Relaxed structures from a DFT study of cyclo[CH2CH2CH2CH2CH2CH2CH2CH] adsorbed on Si-terminated PtSi(011) (axes b < a < c)

They can include metastable forms and reference structures, such as a clean host or a free molecule. Learned potentials proposed many of the starting structures, and made any amorphous part.

A slab (C8H15Pt48Si48), relaxed in rev-vdW-DF2 with the first 48 atoms held:
119
Lattice="13.2958 0 0 -5.9615 11.8844 0 0 0 27.5" pbc="T T F"
Si 6.135 1.099 6
Si 12.101 1.52 6
Si 1.321 4.07 6
Si 7.286 4.491 6
Si -3.494 7.041 6
Si 2.472 7.462 6
Si 4.988 10.012 6
Si -2.342 10.433 6
Pt 3.877 0.831 6.859
Pt 8.06 2.352 6.859
Pt -0.938 3.802 6.859
Pt 3.245 5.323 6.859
Pt 7.544 6.773 6.859
Pt -1.569 8.294 6.859
Pt 2.729 9.744 6.859
Pt 6.912 11.265 6.859
Pt 10.164 0.376 7.21
Pt 1.167 1.826 7.21
Pt 5.35 3.347 7.21
Pt 9.648 4.797 7.21
Pt 0.535 6.318 7.21
Pt 4.834 7.768 7.21
Pt -4.279 9.289 7.21
Pt 0.019 10.739 7.21
Si 7.906 0.108 8.069
Si 10.422 2.658 8.069
Si 3.091 3.079 8.069
Si 5.607 5.629 8.069
Si -1.723 6.051 8.069
Si 0.793 8.601 8.069
Si 6.758 9.022 8.069
Si -4.021 11.572 8.069
Si 4.608 0.151 9.099
Si 7.124 2.701 9.099
Si -0.206 3.122 9.099
Si 2.31 5.672 9.099
Si 8.275 6.093 9.099
Si -2.505 8.643 9.099
Si 3.461 9.065 9.099
Si 5.977 11.615 9.099
Pt 0.567 0.984 9.958
Pt 4.866 2.433 9.958
Pt 9.049 3.955 9.958
Pt 0.051 5.405 9.958
Pt 4.234 6.926 9.958
Pt 8.533 8.376 9.958
Pt -0.58 9.897 9.958
Pt 3.719 11.347 9.958
Pt 6.951 0.473 10.264
Pt 11.172 1.972 10.262
Pt 2.137 3.448 10.262
Pt 6.361 4.941 10.264
Pt -2.678 6.417 10.265
Pt 1.543 7.914 10.268
Pt 5.802 9.385 10.262
Pt -3.259 10.876 10.265
Si 2.857 1.3 11.106
Si 8.942 1.64 11.121
Si -1.973 4.274 11.125
Si 4.128 4.616 11.119
Si 6.511 7.243 11.122
Si -0.691 7.585 11.123
Si 1.691 10.216 11.12
Si 7.797 10.55 11.092
Si -0.45 1.229 12.296
Si 5.536 1.659 12.285
Si 8.048 4.202 12.291
Si 0.709 4.622 12.286
Si 3.215 7.17 12.289
Si 9.184 7.596 12.294
Si -1.608 10.15 12.288
Si 4.363 10.563 12.282
Pt 1.538 2.417 13.016
Pt 10.023 5.411 13.048
Pt 0.889 6.935 13.047
Pt 5.192 8.375 13.033
Pt 0.376 11.349 13.042
Pt 10.532 0.982 13.058
Pt 5.724 3.967 13.05
Pt -3.935 9.908 13.083
Pt 3.579 0.448 13.21
Pt 7.833 1.903 13.199
Pt -1.244 3.403 13.21
Pt 3.009 4.872 13.194
Pt 7.233 6.374 13.207
Pt -1.811 7.866 13.2
Pt 2.411 9.347 13.204
Pt 6.681 10.812 13.162
Si 1.303 0.183 14.141
Si 3.818 2.728 14.132
Si 7.465 8.662 14.141
Si 9.771 3.146 14.173
Si -1.009 5.706 14.162
Si 4.949 6.119 14.169
Si 0.131 9.096 14.175
Si 2.651 11.634 14.166
H -2.209 11.354 15.833
C 0.951 0.289 16.023
H 0.083 2.249 16.036
H 7.246 11.793 16.091
H 1.822 2.294 16.209
H -4.312 10.163 16.381
C 0.925 1.741 16.537
H 3.732 1.658 16.848
C -4.138 11.17 16.804
C -2.627 11.4 16.859
H -2.189 10.535 17.389
C 3.833 0.799 17.536
H 4.919 0.683 17.686
H -4.534 11.117 17.834
C 0.773 1.89 18.067
H 0.068 2.716 18.258
H 2.499 3.133 18.394
H 0.296 0.99 18.493
C 2.066 2.213 18.829
C 3.165 1.143 18.883
H 2.768 0.224 19.352
H 3.939 1.514 19.574
H 1.79 2.471 19.866

A slab (C8H15Pt48Si48), relaxed in rev-vdW-DF2 with the first 48 atoms held:
119
Lattice="13.2958 0 0 -5.9615 11.8844 0 0 0 27.5" pbc="T T F"
Si 6.135 1.099 6
Si 12.101 1.52 6
Si 1.321 4.07 6
Si 7.286 4.491 6
Si -3.494 7.041 6
Si 2.472 7.462 6
Si 4.988 10.012 6
Si -2.342 10.433 6
Pt 3.877 0.831 6.859
Pt 8.06 2.352 6.859
Pt -0.938 3.802 6.859
Pt 3.245 5.323 6.859
Pt 7.544 6.773 6.859
Pt -1.569 8.294 6.859
Pt 2.729 9.744 6.859
Pt 6.912 11.265 6.859
Pt 10.164 0.376 7.21
Pt 1.167 1.826 7.21
Pt 5.35 3.347 7.21
Pt 9.648 4.797 7.21
Pt 0.535 6.318 7.21
Pt 4.834 7.768 7.21
Pt -4.279 9.289 7.21
Pt 0.019 10.739 7.21
Si 7.906 0.108 8.069
Si 10.422 2.658 8.069
Si 3.091 3.079 8.069
Si 5.607 5.629 8.069
Si -1.723 6.051 8.069
Si 0.793 8.601 8.069
Si 6.758 9.022 8.069
Si -4.021 11.572 8.069
Si 4.608 0.151 9.099
Si 7.124 2.701 9.099
Si -0.206 3.122 9.099
Si 2.31 5.672 9.099
Si 8.275 6.093 9.099
Si -2.505 8.643 9.099
Si 3.461 9.065 9.099
Si 5.977 11.615 9.099
Pt 0.567 0.984 9.958
Pt 4.866 2.433 9.958
Pt 9.049 3.955 9.958
Pt 0.051 5.405 9.958
Pt 4.234 6.926 9.958
Pt 8.533 8.376 9.958
Pt -0.58 9.897 9.958
Pt 3.719 11.347 9.958
Pt 6.951 0.477 10.264
Pt 11.174 1.97 10.264
Pt 2.136 3.446 10.264
Pt 6.358 4.941 10.267
Pt -2.677 6.416 10.267
Pt 1.554 7.905 10.266
Pt 5.804 9.386 10.263
Pt -3.27 10.885 10.255
Si 2.842 1.303 11.121
Si 8.944 1.642 11.123
Si -1.97 4.272 11.121
Si 4.125 4.613 11.121
Si 6.508 7.244 11.119
Si -0.683 7.579 11.104
Si 1.706 10.215 11.108
Si 7.793 10.555 11.116
Si -0.436 1.229 12.291
Si 5.528 1.647 12.286
Si 8.035 4.196 12.291
Si 0.704 4.625 12.294
Si 3.207 7.176 12.286
Si 9.184 7.588 12.284
Si -1.591 10.141 12.295
Si 4.383 10.569 12.285
Pt 1.542 2.438 13.044
Pt 5.707 3.959 13.046
Pt 10.011 5.404 13.037
Pt 5.194 8.374 13.037
Pt -3.915 9.897 13.031
Pt 0.393 11.33 13.032
Pt 10.535 0.99 13.051
Pt 0.883 6.932 13.09
Pt 3.571 0.432 13.204
Pt 7.826 1.899 13.198
Pt -1.248 3.397 13.204
Pt 3.007 4.891 13.199
Pt 7.229 6.372 13.201
Pt -1.795 7.845 13.182
Pt 2.433 9.353 13.2
Pt 6.684 10.815 13.196
Si -1.014 5.684 14.142
Si 2.668 11.63 14.15
Si 1.287 0.173 14.166
Si 3.807 2.731 14.156
Si 9.767 3.144 14.172
Si 4.95 6.124 14.168
Si 7.463 8.662 14.161
Si 0.161 9.097 14.153
H -1.516 10.842 15.677
H -2.486 8.269 15.983
C -0.026 9.32 16.051
H -3.434 9.729 16.154
H 1.107 7.496 16.279
H 0.834 9.992 16.253
C -1.323 10.063 16.438
H -0.612 7.296 16.556
C -2.579 9.188 16.595
C 0.233 7.981 16.75
H -1.151 10.624 17.371
H -3.963 8.333 17.993
C -2.973 8.82 18.032
H -1.908 6.947 18.323
C 0.502 8.041 18.259
H 1.395 8.664 18.441
H 0.777 7.017 18.57
H -3.119 9.759 18.598
C -2.029 7.917 18.839
H -0.716 9.62 19.141
C -0.647 8.521 19.16
H -2.542 7.682 19.786
H -0.371 8.267 20.196

A slab (C8H15Pt48Si48), relaxed in rev-vdW-DF2 with the first 48 atoms held:
119
Lattice="13.2958 0 0 -5.9615 11.8844 0 0 0 27.5" pbc="T T F"
Si 6.135 1.099 6
Si 12.101 1.52 6
Si 1.321 4.07 6
Si 7.286 4.491 6
Si -3.494 7.041 6
Si 2.472 7.462 6
Si 4.988 10.012 6
Si -2.342 10.433 6
Pt 3.877 0.831 6.859
Pt 8.06 2.352 6.859
Pt -0.938 3.802 6.859
Pt 3.245 5.323 6.859
Pt 7.544 6.773 6.859
Pt -1.569 8.294 6.859
Pt 2.729 9.744 6.859
Pt 6.912 11.265 6.859
Pt 10.164 0.376 7.21
Pt 1.167 1.826 7.21
Pt 5.35 3.347 7.21
Pt 9.648 4.797 7.21
Pt 0.535 6.318 7.21
Pt 4.834 7.768 7.21
Pt -4.279 9.289 7.21
Pt 0.019 10.739 7.21
Si 7.906 0.108 8.069
Si 10.422 2.658 8.069
Si 3.091 3.079 8.069
Si 5.607 5.629 8.069
Si -1.723 6.051 8.069
Si 0.793 8.601 8.069
Si 6.758 9.022 8.069
Si -4.021 11.572 8.069
Si 4.608 0.151 9.099
Si 7.124 2.701 9.099
Si -0.206 3.122 9.099
Si 2.31 5.672 9.099
Si 8.275 6.093 9.099
Si -2.505 8.643 9.099
Si 3.461 9.065 9.099
Si 5.977 11.615 9.099
Pt 0.567 0.984 9.958
Pt 4.866 2.433 9.958
Pt 9.049 3.955 9.958
Pt 0.051 5.405 9.958
Pt 4.234 6.926 9.958
Pt 8.533 8.376 9.958
Pt -0.58 9.897 9.958
Pt 3.719 11.347 9.958
Pt 6.955 0.471 10.268
Pt 11.176 1.969 10.265
Pt 2.139 3.444 10.264
Pt 6.361 4.937 10.262
Pt -2.674 6.414 10.262
Pt 1.549 7.911 10.265
Pt 5.795 9.391 10.265
Pt -3.265 10.884 10.262
Si 2.848 1.303 11.119
Si 8.947 1.635 11.12
Si -1.97 4.272 11.121
Si 4.128 4.611 11.122
Si 6.508 7.243 11.092
Si -0.683 7.58 11.125
Si 1.701 10.211 11.124
Si 7.79 10.564 11.107
Si -0.426 1.235 12.285
Si 5.541 1.632 12.289
Si 8.059 4.179 12.282
Si 0.721 4.62 12.291
Si 3.245 7.158 12.294
Si 9.208 7.576 12.295
Si -1.575 10.133 12.286
Si 4.406 10.541 12.288
Pt 10.549 0.968 13.042
Pt 5.732 3.938 13.033
Pt 0.916 6.928 13.048
Pt -3.917 9.886 13.016
Pt 0.412 11.331 13.047
Pt 1.552 2.438 13.05
Pt 10.025 5.397 13.058
Pt 5.232 8.352 13.083
Pt 3.579 0.417 13.194
Pt 7.847 1.889 13.204
Pt -1.238 3.398 13.199
Pt 3.028 4.865 13.207
Pt 7.242 6.362 13.161
Pt -1.788 7.842 13.209
Pt 2.455 9.335 13.201
Pt 6.704 10.827 13.211
Si 1.3 0.178 14.134
Si 4.969 6.099 14.14
Si 7.487 8.673 14.139
Si 3.823 2.71 14.169
Si 9.784 3.129 14.166
Si -0.996 5.687 14.173
Si 0.165 9.084 14.162
Si 2.684 11.623 14.175
H 5.756 10.543 15.844
C 7.74 8.4 16.021
H -3.415 8.503 16.032
H 7.864 7.3 16.084
H -4.156 10.076 16.218
H 5.628 8.126 16.374
C -4.247 9.024 16.538
C 6.452 8.727 16.802
C 5.982 10.182 16.867
H -5.576 11.497 16.871
H 5.012 10.183 17.395
C 6.906 11.195 17.555
H 12.277 0.228 17.714
H 6.579 8.342 17.83
C -4.045 8.941 18.067
H -2.991 8.68 18.256
H -3.706 11.038 18.413
H 8.661 8.107 18.486
C -4.336 10.234 18.84
C 7.512 10.739 18.898
H 6.866 9.97 19.36
H -5.798 11.591 19.597
H -3.983 10.094 19.876

A slab (C8H15Pt48Si48), relaxed in rev-vdW-DF2 with the first 48 atoms held:
119
Lattice="13.2958 0 0 -5.9615 11.8844 0 0 0 27.5" pbc="T T F"
Si 6.135 1.099 6
Si 12.101 1.52 6
Si 1.321 4.07 6
Si 7.286 4.491 6
Si -3.494 7.041 6
Si 2.472 7.462 6
Si 4.988 10.012 6
Si -2.342 10.433 6
Pt 3.877 0.831 6.859
Pt 8.06 2.352 6.859
Pt -0.938 3.802 6.859
Pt 3.245 5.323 6.859
Pt 7.544 6.773 6.859
Pt -1.569 8.294 6.859
Pt 2.729 9.744 6.859
Pt 6.912 11.265 6.859
Pt 10.164 0.376 7.21
Pt 1.167 1.826 7.21
Pt 5.35 3.347 7.21
Pt 9.648 4.797 7.21
Pt 0.535 6.318 7.21
Pt 4.834 7.768 7.21
Pt -4.279 9.289 7.21
Pt 0.019 10.739 7.21
Si 7.906 0.108 8.069
Si 10.422 2.658 8.069
Si 3.091 3.079 8.069
Si 5.607 5.629 8.069
Si -1.723 6.051 8.069
Si 0.793 8.601 8.069
Si 6.758 9.022 8.069
Si -4.021 11.572 8.069
Si 4.608 0.151 9.099
Si 7.124 2.701 9.099
Si -0.206 3.122 9.099
Si 2.31 5.672 9.099
Si 8.275 6.093 9.099
Si -2.505 8.643 9.099
Si 3.461 9.065 9.099
Si 5.977 11.615 9.099
Pt 0.567 0.984 9.958
Pt 4.866 2.433 9.958
Pt 9.049 3.955 9.958
Pt 0.051 5.405 9.958
Pt 4.234 6.926 9.958
Pt 8.533 8.376 9.958
Pt -0.58 9.897 9.958
Pt 3.719 11.347 9.958
Pt 6.957 0.471 10.27
Pt 11.176 1.967 10.264
Pt 2.138 3.444 10.262
Pt 6.36 4.939 10.262
Pt -2.672 6.415 10.262
Pt 1.55 7.911 10.264
Pt 5.794 9.394 10.277
Pt -3.268 10.885 10.258
Si 2.849 1.303 11.118
Si 8.949 1.634 11.122
Si -1.968 4.27 11.119
Si 4.127 4.61 11.118
Si 6.503 7.248 11.09
Si -0.681 7.58 11.125
Si 1.703 10.21 11.124
Si 7.788 10.565 11.118
Si -0.428 1.226 12.286
Si 5.542 1.628 12.289
Si 8.061 4.174 12.28
Si 0.718 4.621 12.291
Si 3.252 7.163 12.294
Si 9.209 7.578 12.287
Si -1.571 10.132 12.284
Si 4.418 10.536 12.294
Pt 10.55 0.964 13.045
Pt 1.551 2.435 13.045
Pt 5.73 3.935 13.029
Pt 10.028 5.396 13.047
Pt 0.919 6.928 13.046
Pt -3.909 9.887 13.01
Pt 7.24 6.354 13.144
Pt 5.236 8.351 13.127
Pt 0.415 11.328 13.05
Pt 3.582 0.417 13.192
Pt 7.848 1.888 13.206
Pt -1.237 3.396 13.198
Pt 3.024 4.862 13.201
Pt -1.787 7.84 13.21
Pt 2.46 9.337 13.202
Pt 6.711 10.82 13.236
Si 1.302 0.183 14.128
Si 4.962 6.091 14.126
Si 3.822 2.709 14.172
Si 9.785 3.131 14.166
Si -0.998 5.686 14.178
Si 7.506 8.658 14.152
Si 0.163 9.079 14.159
Si 2.688 11.624 14.173
H 9.021 7.698 15.667
C 8.107 8.268 15.922
H 7.527 5.363 15.964
H -3.961 10.035 16.091
H 9.816 6 16.325
H 6.159 7.31 16.319
C 7.178 7.355 16.747
C -4.722 9.51 16.694
H 7.736 10.219 16.828
C 7.714 5.926 16.899
H -2.474 8.073 17.146
C 9.209 5.794 17.227
H 9.391 4.728 17.446
H 7.121 5.414 17.678
H 7.041 7.803 17.743
C -3.05 8.07 18.092
C -4.108 9.189 18.069
C 9.76 6.634 18.393
H -3.651 10.123 18.435
H -2.668 6.087 18.797
H 8.395 8.947 18.797
H -2.321 8.328 18.877
H 9.022 6.667 19.216

A slab (C8H15Pt48Si48), relaxed in rev-vdW-DF2 with the first 48 atoms held:
119
Lattice="13.2958 0 0 -5.9615 11.8844 0 0 0 27.5" pbc="T T F"
Si 6.135 1.099 6
Si 12.101 1.52 6
Si 1.321 4.07 6
Si 7.286 4.491 6
Si -3.494 7.041 6
Si 2.472 7.462 6
Si 4.988 10.012 6
Si -2.342 10.433 6
Pt 3.877 0.831 6.859
Pt 8.06 2.352 6.859
Pt -0.938 3.802 6.859
Pt 3.245 5.323 6.859
Pt 7.544 6.773 6.859
Pt -1.569 8.294 6.859
Pt 2.729 9.744 6.859
Pt 6.912 11.265 6.859
Pt 10.164 0.376 7.21
Pt 1.167 1.826 7.21
Pt 5.35 3.347 7.21
Pt 9.648 4.797 7.21
Pt 0.535 6.318 7.21
Pt 4.834 7.768 7.21
Pt -4.279 9.289 7.21
Pt 0.019 10.739 7.21
Si 7.906 0.108 8.069
Si 10.422 2.658 8.069
Si 3.091 3.079 8.069
Si 5.607 5.629 8.069
Si -1.723 6.051 8.069
Si 0.793 8.601 8.069
Si 6.758 9.022 8.069
Si -4.021 11.572 8.069
Si 4.608 0.151 9.099
Si 7.124 2.701 9.099
Si -0.206 3.122 9.099
Si 2.31 5.672 9.099
Si 8.275 6.093 9.099
Si -2.505 8.643 9.099
Si 3.461 9.065 9.099
Si 5.977 11.615 9.099
Pt 0.567 0.984 9.958
Pt 4.866 2.433 9.958
Pt 9.049 3.955 9.958
Pt 0.051 5.405 9.958
Pt 4.234 6.926 9.958
Pt 8.533 8.376 9.958
Pt -0.58 9.897 9.958
Pt 3.719 11.347 9.958
Pt 6.955 0.471 10.262
Pt 11.177 1.969 10.265
Pt 2.128 3.449 10.264
Pt 6.364 4.942 10.261
Pt -2.674 6.414 10.268
Pt 1.547 7.911 10.265
Pt 5.806 9.386 10.264
Pt -3.268 10.879 10.263
Si 2.841 1.301 11.093
Si 8.946 1.638 11.125
Si -1.966 4.269 11.124
Si 4.122 4.622 11.105
Si 6.516 7.245 11.119
Si -0.682 7.578 11.12
Si 1.697 10.214 11.121
Si 7.795 10.553 11.122
Si -0.422 1.217 12.294
Si 5.541 1.635 12.296
Si 8.054 4.192 12.286
Si 0.738 4.599 12.288
Si 3.241 7.178 12.285
Si 9.208 7.575 12.289
Si -1.57 10.122 12.282
Si 4.388 10.563 12.291
Pt 10.545 0.986 13.048
Pt 5.711 3.944 13.014
Pt 10.04 5.39 13.047
Pt 0.92 6.911 13.042
Pt -3.897 9.882 13.034
Pt 1.565 2.41 13.082
Pt 5.219 8.381 13.05
Pt 0.396 11.34 13.058
Pt 3.575 0.421 13.164
Pt 7.84 1.9 13.21
Pt -1.213 3.394 13.201
Pt 3.036 4.885 13.208
Pt 7.246 6.36 13.194
Pt -1.782 7.832 13.204
Pt 2.429 9.341 13.199
Pt 6.695 10.808 13.207
Si 1.302 0.158 14.141
Si 3.821 2.734 14.14
Si 4.966 6.121 14.132
Si 9.793 3.142 14.162
Si -0.984 5.681 14.175
Si 7.49 8.653 14.169
Si 0.155 9.071 14.166
Si 2.671 11.63 14.173
H 2.034 4.566 15.819
C 4.072 2.478 16.024
H 6.211 2.637 16.046
H 4.225 1.382 16.096
H 5.427 4.191 16.213
H 1.968 2.151 16.373
C 5.363 3.14 16.542
C 2.773 2.779 16.798
C 2.265 4.221 16.846
H 3.967 5.581 16.841
H 1.293 4.201 17.371
C 3.159 5.266 17.526
H 2.544 6.17 17.671
H 2.907 2.407 17.83
C 5.559 3.08 18.073
H 6.618 2.848 18.27
H 5.842 5.189 18.396
H 4.987 2.237 18.499
C 5.232 4.375 18.831
C 3.77 4.843 18.877
H 3.143 4.062 19.345
H 3.732 5.702 19.565
H 5.584 4.256 19.869
